Relaxed structures from a DFT study of an O vacancy near the interface of SiO2 on 4H-SiC(1-100)

They can include metastable forms and reference structures, such as a clean host or a free molecule. Learned potentials proposed many of the starting structures, and made any amorphous part.

A periodic cell (C160H8O137Si224, charge +1, net moment 1 μB), relaxed in HSE06:
529
Lattice="12.3112 10.0772 0 -12.3112 10.0772 0 -0.1149 0.7693 25.09" pbc="T T T"
Si -4.681 5.168 0.193
Si 4.524 5.282 0.174
C -4.54 7.081 0.21
C 7.77 7.07 0.207
C -7.7 7.198 0.165
C 4.614 7.189 0.162
H -9.274 10.028 0.194
H 3.044 10.027 0.183
Si -4.668 15.245 0.189
Si 4.53 15.352 0.183
Si 1.482 5.294 0.325
C 1.497 7.182 0.251
Si 1.486 15.371 0.327
C 1.495 17.262 0.251
Si -1.558 5.147 0.362
C -1.564 7.041 0.377
Si -1.551 15.227 0.367
C -1.564 17.117 0.377
C -6.227 14.642 1.045
Si 3.02 2.789 1.119
C -3.155 4.544 1.138
Si -6.142 7.741 1.073
Si -9.255 7.757 1.146
Si 3.063 7.762 1.139
Si 6.172 7.771 1.061
Si 6.103 12.769 1.15
Si 3.035 12.863 1.129
C -3.151 14.626 1.147
C 6.081 14.659 1.061
Si -0.015 2.65 1.169
Si -3.122 2.697 1.239
C -0.006 4.536 1.185
C 3.042 4.675 1.19
Si -3.088 7.752 1.215
Si -0.024 7.759 1.195
Si 9.22 7.758 1.211
C -9.266 9.626 1.215
C -6.139 9.647 1.224
C -0.071 9.639 1.206
C 3.051 9.629 1.207
C -3.116 9.657 1.194
C 6.174 9.653 1.172
C 9.197 9.653 1.195
Si -0.003 12.728 1.171
Si -3.096 12.791 1.248
C -0.004 14.614 1.188
C 3.041 14.758 1.195
Si -0.027 17.838 1.196
C -0.072 19.717 1.208
Si -6.193 12.791 1.262
C 1.537 2.087 2.034
Si 4.6 10.28 2.031
C -7.758 12.16 1.989
C 1.538 12.164 2.038
C 4.557 12.18 2.011
C -1.563 2.081 2.081
Si -10.813 10.27 2.056
Si -7.733 10.263 2.056
Si -4.622 10.256 2.127
Si -1.575 10.263 2.112
Si 1.508 10.271 2.052
Si 7.67 10.267 2.101
Si 10.726 10.264 2.108
C -4.654 12.15 2.076
C -1.556 12.158 2.085
C 7.639 12.164 2.077
Si -6.196 5.211 2.885
Si -3.126 5.21 2.925
Si 6.118 5.222 2.896
C -6.158 7.116 2.868
C 3.06 7.136 2.924
C 6.155 7.114 2.857
Si -3.12 15.296 2.93
C 3.058 17.214 2.929
Si -0.025 5.201 2.956
Si 3.047 5.252 2.954
C -3.098 7.109 2.96
C -0.02 7.101 2.951
Si -0.021 15.279 2.96
Si 3.05 15.326 2.959
C -3.098 17.187 2.959
C -0.021 17.179 2.952
Si -1.566 2.704 3.841
Si 1.515 2.708 3.819
C -4.662 4.594 3.807
C -1.579 4.591 3.821
C 1.517 4.596 3.845
C 4.591 4.597 3.805
Si -7.707 7.745 3.798
Si -4.64 7.728 3.827
Si -1.556 7.73 3.847
Si 1.518 7.747 3.831
Si 7.671 7.737 3.82
Si 4.607 7.753 3.789
C -10.808 9.635 3.83
C -7.714 9.637 3.822
C 1.506 9.634 3.827
C 4.601 9.64 3.809
Si -7.735 12.79 3.817
Si -1.558 12.783 3.846
Si 1.521 12.783 3.822
Si 4.576 12.785 3.804
Si 7.656 12.782 3.837
C -4.661 14.67 3.807
C -1.578 14.669 3.824
C 1.517 14.673 3.849
C 4.59 14.677 3.812
Si -1.558 17.811 3.847
Si 1.516 17.823 3.835
C -4.635 9.62 3.866
C -1.57 9.62 3.861
C 7.672 9.623 3.854
C 10.74 9.621 3.861
Si -4.65 12.79 3.858
Si -0.029 0.185 4.73
C -0.024 2.082 4.71
Si -9.265 10.257 4.711
Si -6.183 10.26 4.722
Si -3.096 10.256 4.748
Si -0.023 10.261 4.729
Si 3.053 10.261 4.704
Si 6.128 10.264 4.714
Si 9.207 10.259 4.74
C -9.262 12.155 4.695
C -6.194 12.155 4.69
C -3.103 12.154 4.719
C -0.023 12.158 4.713
C 3.049 12.156 4.702
C 6.116 12.157 4.693
C 9.205 12.156 4.72
Si -4.649 5.223 5.592
Si -1.572 5.224 5.601
Si 1.507 5.227 5.62
Si 4.59 5.228 5.59
C -7.711 7.122 5.579
C -4.641 7.116 5.596
C -1.562 7.115 5.614
C 1.514 7.12 5.61
C 4.601 7.122 5.572
C 7.67 7.117 5.592
Si -4.648 15.306 5.596
Si -1.57 15.304 5.604
Si 1.509 15.303 5.623
Si 4.591 15.301 5.59
C -1.562 17.193 5.614
C 1.514 17.197 5.613
Si -0.034 2.707 6.485
C -3.104 4.594 6.482
C -0.04 4.596 6.497
C 3.055 4.595 6.493
Si -6.176 7.742 6.48
Si -3.1 7.741 6.497
Si -0.028 7.741 6.507
Si 3.061 7.742 6.485
Si 6.135 7.746 6.476
C -9.263 9.63 6.483
C -6.178 9.631 6.485
C -3.094 9.63 6.509
C -0.028 9.63 6.499
C 3.049 9.63 6.479
C 6.133 9.632 6.481
C 9.215 9.631 6.505
Si -9.267 12.783 6.474
Si -6.185 12.782 6.466
Si -3.098 12.784 6.499
Si -0.031 12.784 6.487
Si 3.045 12.781 6.474
Si 6.126 12.78 6.461
Si 9.211 12.782 6.494
C -6.189 14.668 6.463
C -3.104 14.672 6.482
C -0.041 14.673 6.499
C 3.055 14.672 6.497
C 6.123 14.668 6.466
Si -3.101 17.821 6.495
Si -0.029 17.819 6.508
Si 3.06 17.817 6.489
C -0.029 19.707 6.5
C -7.721 12.154 7.322
C -4.645 12.156 7.35
C 4.59 12.154 7.324
C -1.559 2.088 7.393
C 1.499 2.079 7.352
Si -10.805 10.261 7.378
Si -7.722 10.258 7.358
Si -4.637 10.262 7.375
Si -1.555 10.265 7.4
Si 1.51 10.262 7.377
Si 4.591 10.259 7.355
Si 7.673 10.264 7.372
Si 10.752 10.266 7.398
C -1.558 12.164 7.394
C 1.499 12.156 7.356
C 7.666 12.156 7.35
C -6.166 7.116 8.244
C 6.145 7.116 8.241
Si -6.188 15.303 8.235
Si 6.123 15.301 8.235
Si -3.101 5.228 8.263
Si -0.05 5.226 8.282
Si 3.054 5.223 8.282
C -3.099 7.12 8.268
C -0.037 7.118 8.287
C 3.063 7.117 8.267
Si -3.101 15.306 8.265
Si -0.049 15.303 8.284
Si 3.055 15.299 8.284
C -3.099 17.198 8.267
C -0.037 17.195 8.288
C 3.062 17.194 8.271
Si 1.488 2.697 9.124
C -4.654 4.595 9.092
C 1.49 4.587 9.144
Si -7.688 7.731 9.143
Si 4.623 7.732 9.141
Si 7.676 7.749 9.15
C -7.714 9.615 9.119
C -4.629 9.633 9.142
C 4.597 9.615 9.117
C 7.682 9.634 9.14
Si -7.718 12.782 9.077
Si -4.646 12.786 9.12
Si 1.488 12.774 9.125
Si 4.594 12.781 9.077
Si 7.665 12.785 9.119
C -4.655 14.672 9.091
C 1.489 14.665 9.147
Si -1.558 2.713 9.183
C -1.583 4.605 9.208
C 4.609 4.593 9.162
Si -4.635 7.748 9.151
Si -1.579 7.748 9.184
Si 1.514 7.743 9.152
C -10.809 9.629 9.153
C -1.552 9.637 9.174
C 1.503 9.629 9.152
C 10.758 9.637 9.173
Si -1.558 12.791 9.185
C -1.583 14.682 9.208
C 4.609 14.671 9.164
Si -1.58 17.826 9.184
Si 1.513 17.82 9.154
C -9.258 12.123 9.903
C -6.201 12.147 9.949
C 3.053 12.123 9.905
Si -9.25 10.226 10.006
Si 3.062 10.226 10.005
Si -6.181 10.264 9.989
Si -3.092 10.274 10.043
Si 6.13 10.265 9.988
Si 9.218 10.275 10.043
C 6.11 12.147 9.95
C -3.115 12.157 10.013
C 9.197 12.157 10.013
C -0.013 2.097 10.101
Si -0.021 10.27 10.084
C -0.013 12.174 10.102
Si -0.022 20.347 10.084
Si -4.663 5.234 10.839
Si -4.663 15.312 10.838
Si 1.481 5.234 10.913
C -7.645 7.113 10.925
C -4.63 7.134 10.931
C 1.518 7.125 10.926
C 4.667 7.113 10.923
C 7.681 7.134 10.93
Si 1.481 15.312 10.914
C 1.518 17.202 10.928
Si 4.648 5.22 10.975
Si -1.595 5.257 11.015
C -1.601 7.151 10.988
Si -1.595 15.334 11.016
Si 4.649 15.297 10.976
C -1.602 17.228 10.989
Si -9.276 12.776 11.601
Si 3.036 12.776 11.602
C 3.033 4.587 11.731
Si -6.243 12.754 11.702
Si 6.068 12.753 11.702
C 3.033 14.664 11.733
C -3.192 4.565 11.776
Si 3.111 7.696 11.767
Si -6.135 7.806 11.825
Si -0.031 7.761 11.804
Si 6.176 7.807 11.824
C -9.236 9.568 11.785
C 3.076 9.568 11.785
C -6.172 9.679 11.751
C -3.089 9.697 11.83
C 6.139 9.68 11.751
C 9.222 9.698 11.83
Si -3.102 12.764 11.785
Si 9.21 12.763 11.785
C -6.104 14.626 11.844
C -3.192 14.642 11.775
C 6.208 14.626 11.845
Si -0.032 17.839 11.805
Si 3.11 17.773 11.768
Si -0.012 2.752 11.917
C -0.046 4.648 11.92
Si -3.138 7.821 11.868
C -0.017 9.625 11.879
Si -0.012 12.829 11.919
C -0.047 14.725 11.922
Si -3.139 17.899 11.868
C -0.018 19.703 11.879
C 1.615 2.05 12.643
Si -7.718 10.28 12.64
Si 4.593 10.281 12.64
C 1.615 12.128 12.644
C -7.796 12.17 12.577
C -4.708 12.2 12.624
C 4.515 12.17 12.578
C 7.604 12.201 12.624
C -1.575 2.088 12.704
Si -10.74 10.222 12.683
Si 1.572 10.223 12.683
Si -4.662 10.335 12.66
Si 7.649 10.335 12.66
C -1.576 12.165 12.704
Si -1.548 10.293 12.786
Si 10.762 10.294 12.786
O -3.618 4.944 13.127
O -3.618 15.021 13.127
O 3.281 6.922 13.217
O 3.28 17 13.219
O -0.077 7.099 13.302
O -0.078 17.177 13.303
Si 2.985 5.334 13.436
Si 2.985 15.411 13.438
O -5.926 7.508 13.451
O 6.384 7.508 13.451
O -3.342 7.57 13.497
Si -5.158 14.524 13.507
Si 7.154 14.523 13.507
O -3.344 17.647 13.497
Si 0.079 5.506 13.609
Si 0.078 15.584 13.61
H -1.643 2.479 13.728
H -1.644 12.555 13.729
O 2.123 2.527 13.922
O 2.122 12.605 13.923
O -4.998 12.913 13.861
O 7.315 12.913 13.861
H -7.678 9.83 14.045
H 4.633 9.829 14.045
Si -8.549 12.857 14.11
Si 3.762 12.857 14.112
O 1.561 5.247 14.178
O -10.577 9.714 14.211
O -4.702 9.73 14.174
O 1.736 9.719 14.213
O 7.608 9.731 14.173
O 1.561 15.325 14.179
O 3.998 4.404 14.307
Si -4.655 8.105 14.324
Si 7.654 8.106 14.324
O 3.998 14.481 14.309
O -1.488 9.836 14.359
O 10.822 9.837 14.359
O -5.679 5.12 14.841
O -0.922 5.089 14.803
O -5.68 15.197 14.841
O -0.922 15.17 14.805
O -8.116 12.167 15.477
O 4.193 12.166 15.478
O 2.795 7.747 15.742
Si 1.768 9.008 15.66
Si 1.764 19.084 15.66
O 2.79 17.822 15.75
O -4.654 7.834 15.917
O 7.653 7.837 15.918
Si -1.121 9.424 15.887
Si -1.125 19.502 15.888
O 0.241 8.54 15.955
O 0.237 18.617 15.956
Si -0.97 4.688 16.368
Si -0.967 14.767 16.371
Si -6.201 15.243 16.366
Si 6.108 15.243 16.365
O -1.29 3.104 16.457
O -7.234 6.415 16.451
O 5.079 6.415 16.453
O -1.288 13.184 16.457
O -2.351 8.687 16.601
O -2.356 18.767 16.6
O -10.019 10.106 16.739
O 2.294 10.103 16.743
Si -8.319 7.532 16.83
Si 3.992 7.532 16.827
O -0.798 10.707 16.793
O 11.511 10.706 16.795
Si -8.108 12.921 16.909
Si 4.204 12.919 16.91
O -6.822 13.87 16.949
O 5.489 13.869 16.947
O 2.958 3.856 17.099
O 0.455 4.931 17.135
O -2.177 5.457 17.095
O -7.681 9.03 17.085
O 4.632 9.027 17.085
O 2.96 13.932 17.102
O 0.459 15.009 17.136
O -2.173 15.536 17.101
O -4.881 5.275 17.235
Si -3.802 8.361 17.229
Si 8.504 8.366 17.231
O -4.876 15.347 17.233
Si -0.615 2.042 17.47
Si -0.612 12.12 17.469
O 0.934 2.429 17.714
Si -8.712 10.157 17.705
Si 3.602 10.154 17.709
O 0.935 12.507 17.718
Si 1.535 3.928 17.835
Si 1.537 14.006 17.838
O 4.195 11.649 17.919
O -8.118 11.651 17.918
Si -3.515 5.539 17.998
O -4.527 9.646 17.959
O 7.778 9.648 17.964
Si -3.514 15.62 17.999
O 3.264 7.114 18.218
O 3.275 17.192 18.227
O -3.641 7.148 18.326
O -3.644 17.227 18.326
O -1.276 2.149 18.932
O -1.276 12.225 18.93
O -3.444 4.377 19.145
O -9.114 9.612 19.179
O 3.204 9.606 19.182
O -3.443 14.462 19.151
O 1.807 4.334 19.374
O 1.809 14.415 19.376
Si -4.297 10.219 19.49
Si 8.005 10.217 19.499
Si -8.98 8.038 19.556
Si 3.336 8.03 19.552
O -2.731 9.801 19.639
O 9.574 9.804 19.643
O -4.429 11.878 19.777
O 7.875 11.877 19.786
O -7.516 7.799 20.187
O 4.805 7.776 20.163
Si -3.762 13.342 20.306
Si 8.544 13.344 20.31
O -0.624 8.182 20.377
O -0.623 18.261 20.369
Si -1.043 2.181 20.532
O 2.076 7.641 20.459
O -5.309 9.339 20.464
O 6.998 9.326 20.467
Si -1.037 12.26 20.529
O 2.073 17.724 20.46
Si -1.647 9.398 20.76
Si -1.65 19.473 20.758
Si 1.201 4.35 20.867
Si 1.204 14.432 20.87
O 0.185 3.104 21.019
O 0.187 13.185 21.017
O -2.419 2.817 21.089
O 0.402 5.756 21.057
Si 0.614 7.363 21.072
Si -6.211 8.105 21.075
Si 6.101 8.081 21.069
O -0.79 10.746 21.058
O 11.515 10.744 21.06
O -2.416 12.891 21.089
O 0.401 15.836 21.055
Si 0.61 17.443 21.07
O -5.4 6.713 21.275
O 6.928 6.69 21.259
O -4.539 14.266 21.437
O 7.775 14.288 21.43
O 2.43 4.151 21.946
O -2.639 9.006 21.969
O 9.674 8.981 21.963
O 2.428 14.235 21.951
Si -4.525 5.668 22.168
Si -4.516 15.731 22.164
O -3.092 6.455 22.372
O -3.08 16.506 22.37
O -6.807 8.438 22.542
O 5.488 8.359 22.534
O 0.636 7.894 22.587
O 0.633 17.978 22.584
Si -2.943 7.916 23.084
O -9.379 8.993 23.139
O 2.937 8.982 23.142
Si -2.937 17.972 23.081
Si 2.741 4.511 23.488
Si 2.739 14.592 23.497
Si -7.851 8.943 23.633
Si 4.477 8.94 23.623
O -5.005 5.483 23.721
Si 1.408 8.794 23.657
O -11.546 10.307 23.705
O 0.757 10.3 23.699
O -4.997 15.526 23.723
Si 1.399 18.874 23.659
O 4.099 5.412 23.759
O -7.374 10.538 23.807
O 4.969 10.5 23.76
O 4.088 15.506 23.764
O 1.462 5.413 23.923
O 8.001 8.236 23.926
O -4.308 8.291 23.94
O 10.495 10.95 23.915
O -1.825 10.965 23.917
O 7.65 10.978 23.88
O -4.699 11.089 23.907
O 1.457 15.502 23.922
H -1.62 5.506 24.041
H -1.623 15.575 24.048
O -1.668 8.127 24.066
O -1.665 18.194 24.065
Si -0.33 1.04 24.582
O 2.893 3.262 24.564
Si -6.141 11.126 24.636
Si -0.326 11.117 24.582
Si 6.177 11.198 24.571
Si -3.228 11.315 24.64
Si 9.071 11.287 24.62
O 2.861 13.349 24.574
O -0.086 2.655 24.782
O -0.093 12.733 24.784
O 5.965 12.804 24.763
O -3.231 12.933 24.835
O 9.083 12.906 24.83
